Relaxed crystal structures

Cs2HgSnSe2S2 (C2/c), relaxed in r2SCAN:
{"group": "C2/c", "cell": {"a": 11.648, "b": 11.568, "c": 16.77, "beta": 101.21}, "sites": [["Cs", "8f", 0.4523, 0.1949, 0.093], ["Cs", "8f", 0.2173, 0.0589, 0.6072], ["Hg", "8f", 0.3992, 0.178, 0.8251], ["Sn", "8f", 0.1481, 0.0677, 0.3425], ["Se", "4e", 0, 0.9337, 0.25], ["Se", "4e", 0, 0.4726, 0.25], ["S", "8f", 0.2283, 0.4288, 0.0756], ["Se", "8f", 0.2651, 0.1834, 0.2595], ["S", "8f", 0.4556, 0.3185, 0.5752]]}

Cu2Hg3SiS6 (P212121), relaxed in r2SCAN:
{"group": "P2_12_12_1", "cell": {"a": 10.056, "b": 10.361, "c": 10.047}, "sites": [["Cu", "4a", 0.0202, 0.2415, 0.2472], ["Cu", "4a", 0.1467, 0.0058, 0.1751], ["Hg", "4a", 0.3665, 0.1561, 0.3874], ["Hg", "4a", 0.2502, 0.4735, 0.2102], ["Hg", "4a", 0.569, 0.3342, 0.1351], ["Si", "4a", 0.5167, 0.4986, 0.4991], ["S", "4a", 0.6161, 0.6199, 0.6357], ["S", "4a", 0.6531, 0.3956, 0.3809], ["S", "4a", 0.369, 0.6058, 0.3902], ["S", "4a", 0.3942, 0.3589, 0.6], ["S", "4a", 0.2356, 0.235, 0.2068], ["S", "4a", -0.0062, -0.0089, 0.0087]]}

CsHgInSe3 (C2/c), relaxed in r2SCAN:
{"group": "C2/c", "cell": {"a": 11.923, "b": 11.923, "c": 23.176, "beta": 97.4}, "sites": [["Cs", "8f", 0.6675, 0.4367, 0.4232], ["Cs", "8f", 0.9191, 0.6883, 0.4233], ["Hg", "4e", 0, 0.0662, 0.25], ["Hg", "4e", 0, 0.5586, 0.25], ["Hg", "8f", 0.2461, 0.3124, 0.2499], ["In", "8f", 0.0324, 0.3125, 0.3788], ["In", "8f", 0.2819, 0.5623, 0.3775], ["Se", "8f", 0.1511, 0.1795, 0.322], ["Se", "8f", 0.4003, 0.4297, 0.3207], ["Se", "8f", 0.8851, 0.4455, 0.3221], ["Se", "8f", 0.135, 0.695, 0.3208], ["Se", "8f", 0.9239, 0.1869, 0.4461], ["Se", "8f", 0.1745, 0.4377, 0.4463]]}

CsHgGaSe3 (C2/c), relaxed in r2SCAN:
{"group": "C2/c", "cell": {"a": 11.502, "b": 11.503, "c": 23.125, "beta": 97.14}, "sites": [["Cs", "8f", 0.6679, 0.4362, 0.4275], ["Cs", "8f", 0.9208, 0.689, 0.428], ["Hg", "4e", 0, 0.0698, 0.25], ["Hg", "4e", 0, 0.5553, 0.25], ["Hg", "8f", 0.2427, 0.3125, 0.2498], ["Ga", "8f", 0.0322, 0.3127, 0.378], ["Ga", "8f", 0.2812, 0.5624, 0.3752], ["Se", "8f", 0.1479, 0.184, 0.3265], ["Se", "8f", 0.3958, 0.4347, 0.3227], ["Se", "8f", 0.8906, 0.4413, 0.3266], ["Se", "8f", 0.1403, 0.6902, 0.3228], ["Se", "8f", 0.9213, 0.1865, 0.4385], ["Se", "8f", 0.1733, 0.4383, 0.4388]]}

Cs2Hg2ZnSiSe6 (C2/c), relaxed in r2SCAN:
{"group": "C2/c", "cell": {"a": 11.565, "b": 11.565, "c": 22.809, "beta": 97.3}, "sites": [["Cs", "8f", 0.6698, 0.4366, 0.4292], ["Cs", "8f", 0.9189, 0.6865, 0.4247], ["Hg", "4e", 0, 0.0587, 0.25], ["Hg", "4e", 0, 0.5645, 0.25], ["Hg", "8f", 0.2533, 0.3111, 0.2515], ["Si", "8f", 0.0317, 0.313, 0.381], ["Zn", "8f", 0.2795, 0.5626, 0.3715], ["Se", "8f", 0.1378, 0.1919, 0.328], ["Se", "8f", 0.3991, 0.433, 0.3246], ["Se", "8f", 0.8982, 0.4311, 0.3267], ["Se", "8f", 0.1387, 0.6931, 0.3234], ["Se", "8f", 0.9295, 0.1973, 0.4379], ["Se", "8f", 0.1618, 0.4297, 0.4372]]}

Cs4Hg3Zn3Si2Se12 (C2/c), relaxed in r2SCAN:
{"group": "C2/c", "cell": {"a": 11.521, "b": 11.49, "c": 22.561, "beta": 97.02}, "sites": [["Cs", "8f", 0.6706, 0.4375, 0.4297], ["Cs", "8f", 0.9108, 0.6954, 0.4226], ["Zn", "4e", 0, 0.0691, 0.25], ["Hg", "4e", 0, 0.5663, 0.25], ["Hg", "8f", 0.2575, 0.3158, 0.2486], ["Si", "8f", 0.0352, 0.308, 0.3793], ["Zn", "8f", 0.284, 0.56, 0.3705], ["Se", "8f", 0.1341, 0.1873, 0.3205], ["Se", "8f", 0.4063, 0.4429, 0.3167], ["Se", "8f", 0.9008, 0.4316, 0.3289], ["Se", "8f", 0.1379, 0.6908, 0.3266], ["Se", "8f", 0.9352, 0.1915, 0.438], ["Se", "8f", 0.1712, 0.4194, 0.4357]]}

Cs2HgSiSe4 (Fddd), relaxed in r2SCAN:
{"group": "Fddd", "origin": 2, "cell": {"a": 6.546, "b": 13.949, "c": 25.498}, "sites": [["Cs", "16g", 0.125, 0.125, 0.446], ["Si", "8a", 0.125, 0.125, 0.125], ["Hg", "8b", 0.125, 0.125, 0.625], ["Se", "32h", 0.9192, 0.2188, 0.1768]]}

Cs2HgSiSe4 (Fddd), relaxed in r2SCAN:
{"group": "Fddd", "origin": 2, "cell": {"a": 6.636, "b": 14.043, "c": 25.068}, "sites": [["Cs", "16g", 0.125, 0.125, 0.4434], ["Hg", "8a", 0.125, 0.125, 0.125], ["Si", "8b", 0.125, 0.125, 0.625], ["Se", "32h", 0.8303, 0.2166, 0.1778]]}

Cs4Hg3Zn3Ge2Se12 (C2/c), relaxed in r2SCAN:
{"group": "C2/c", "cell": {"a": 11.564, "b": 11.539, "c": 22.697, "beta": 97.05}, "sites": [["Cs", "8f", 0.6696, 0.4372, 0.4283], ["Cs", "8f", 0.9114, 0.6965, 0.4229], ["Zn", "4e", 0, 0.0674, 0.25], ["Hg", "4e", 0, 0.5688, 0.25], ["Hg", "8f", 0.2604, 0.3163, 0.248], ["Ge", "8f", 0.0355, 0.3079, 0.3787], ["Zn", "8f", 0.2849, 0.5596, 0.3715], ["Se", "8f", 0.1381, 0.1837, 0.3183], ["Se", "8f", 0.4062, 0.4432, 0.3168], ["Se", "8f", 0.8967, 0.4361, 0.3274], ["Se", "8f", 0.1386, 0.6896, 0.3269], ["Se", "8f", 0.9322, 0.1875, 0.4394], ["Se", "8f", 0.1761, 0.4225, 0.4375]]}

Rb4Hg3Zn3Ge2Se12 (C2/c), relaxed in r2SCAN:
{"group": "C2/c", "cell": {"a": 11.479, "b": 11.466, "c": 21.909, "beta": 97.16}, "sites": [["Rb", "8f", 0.6655, 0.4406, 0.4251], ["Rb", "8f", 0.9063, 0.7026, 0.4207], ["Zn", "4e", 0, 0.0683, 0.25], ["Hg", "4e", 0, 0.5724, 0.25], ["Hg", "8f", 0.2591, 0.319, 0.2448], ["Ge", "8f", 0.0387, 0.3073, 0.3843], ["Zn", "8f", 0.2863, 0.5583, 0.3771], ["Se", "8f", 0.1405, 0.1846, 0.3199], ["Se", "8f", 0.406, 0.4425, 0.3186], ["Se", "8f", 0.899, 0.4391, 0.3326], ["Se", "8f", 0.1383, 0.6901, 0.332], ["Se", "8f", 0.9372, 0.1835, 0.4466], ["Se", "8f", 0.1834, 0.4182, 0.4454]]}

Cs4Hg3Zn3Ge2Se12 (C2), relaxed in r2SCAN:
{"group": "C2", "cell": {"a": 11.584, "b": 11.618, "c": 22.612, "beta": 97.84}, "sites": [["Cs", "4c", 0.8032, 0.25, 0.236], ["Cs", "4c", 0.073, 0.4828, 0.2414], ["Cs", "4c", 0.2291, 0.1173, 0.3949], ["Cs", "4c", 0.4739, 0.3668, 0.3848], ["Zn", "4c", 0.8973, 0.1069, 0.0692], ["Zn", "4c", 0.8883, 0.6249, 0.0639], ["Hg", "4c", 0.1536, 0.3732, 0.0669], ["Hg", "4c", 0.6347, 0.3586, 0.0703], ["Ge", "4c", 0.1773, 0.1151, 0.1922], ["Zn", "4c", 0.425, 0.3646, 0.1872], ["Ge", "4c", 0.8666, 0.2441, 0.4343], ["Hg", "4c", 0.1112, 0.4986, 0.4488], ["Se", "2a", 0, 0.0001, 0], ["Se", "2a", 0, 0.5062, 0], ["Se", "4c", 0.2426, 0.2282, -0.0044], ["Se", "4c", 0.0331, 0.2334, 0.1356], ["Se", "4c", 0.2921, 0.5038, 0.1381], ["Se", "4c", 0.7926, 0.5, 0.1345], ["Se", "4c", 0.0274, 0.7241, 0.1365], ["Se", "4c", 0.0818, -0.0115, 0.2523], ["Se", "4c", 0.3052, 0.24, 0.2535], ["Se", "4c", 0.9713, 0.3543, 0.3726], ["Se", "4c", 0.2553, 0.6054, 0.375], ["Se", "2b", 0, 0.1233, 0.5], ["Se", "2b", 0, 0.6518, 0.5], ["Se", "4c", 0.256, 0.3506, 0.5119]]}
